Relaxed surfaces of FeBeSi (I4mm)

Miller indices refer to the conventional cell with roughly a = 2.8 Å, c = 7.3 Å. A slab's termination, or an adsorbate's site, needn't be the most stable one. Unless it was free, the lattice is the bulk crystal's, which may come from another functional.

A (110) slab (8 Be, 8 Fe and 8 Si atoms), relaxed in r2SCAN:
24
Lattice="3.9521 0 0 -1.9761 3.6621 0 0 0 27.9724" pbc="T T F"
Fe 0 0.011 7.126
Si 1.976 1.252 7.064
Be 0 2.478 7.079
Be 1.976 2.52 9.037
Si 0 1.229 9.06
Fe 0 3.654 9.06
Si 1.976 1.232 11.022
Be 0 2.51 11.024
Fe 1.976 3.652 11.027
Si 0 1.23 12.999
Be 1.976 2.507 12.997
Fe 0 3.652 12.999
Si 1.976 1.23 14.973
Be 0 2.507 14.975
Fe 1.976 3.652 14.973
Si 0 1.232 16.95
Be 1.976 2.51 16.949
Fe 0 3.652 16.946
Si 1.976 1.229 18.913
Be 0 2.52 18.935
Fe 1.976 3.654 18.912
Fe 1.976 0.011 20.846
Si 0 1.252 20.909
Be 1.976 2.478 20.894

A (001) slab (4 Be, 4 Fe and 4 Si atoms), relaxed in r2SCAN with the first 4 atoms held:
12
Lattice="2.7946 0 0 0 2.7946 0 0 0 27.5118" pbc="T T F"
Fe 0 0 11.877
Si 1.397 1.397 13.118
Be 0 0 14.394
Fe 1.397 1.397 15.539
Be 0 0 7.116
Fe 1.397 1.397 8.234
Si 0 0 9.447
Be 1.397 1.397 10.725
Si 0 0 16.77
Be 1.397 1.397 18.053
Fe 0 0 19.152
Si 1.397 1.397 20.408

A (211) slab (10 Be, 10 Fe and 10 Si atoms), relaxed in r2SCAN with the first 12 atoms held:
30
Lattice="4.1612 0 0 1.3461 5.5788 0 0 0 26.0584" pbc="T T F"
Si 4.308 0.774 10.766
Fe 2.278 1.849 11.173
Be 4.493 2.967 11.597
Si 2.431 4.027 11.998
Fe 4.563 5.102 12.405
Be 1.27 0.641 12.829
Si 3.37 1.7 13.23
Fe 1.34 2.776 13.637
Be 3.555 3.894 14.061
Si 1.493 4.953 14.462
Fe 2.278 0.45 14.869
Be 4.493 1.567 15.292
Si 4.353 2.296 7.24
Fe 2.276 3.225 7.544
Be 4.476 4.438 7.882
Si 2.444 5.395 8.261
Fe 3.272 0.918 8.702
Be 1.336 1.996 9.153
Si 3.379 3.109 9.542
Fe 1.343 4.179 9.946
Be 3.56 5.297 10.346
Si 2.428 2.637 15.706
Fe 4.565 3.7 16.104
Be 2.594 4.81 16.55
Si 3.308 0.349 16.903
Fe 1.307 1.37 17.322
Be 3.553 2.491 17.835
Si 1.499 3.451 18.23
Fe 3.652 4.664 18.48
Be 0.349 0.037 18.693
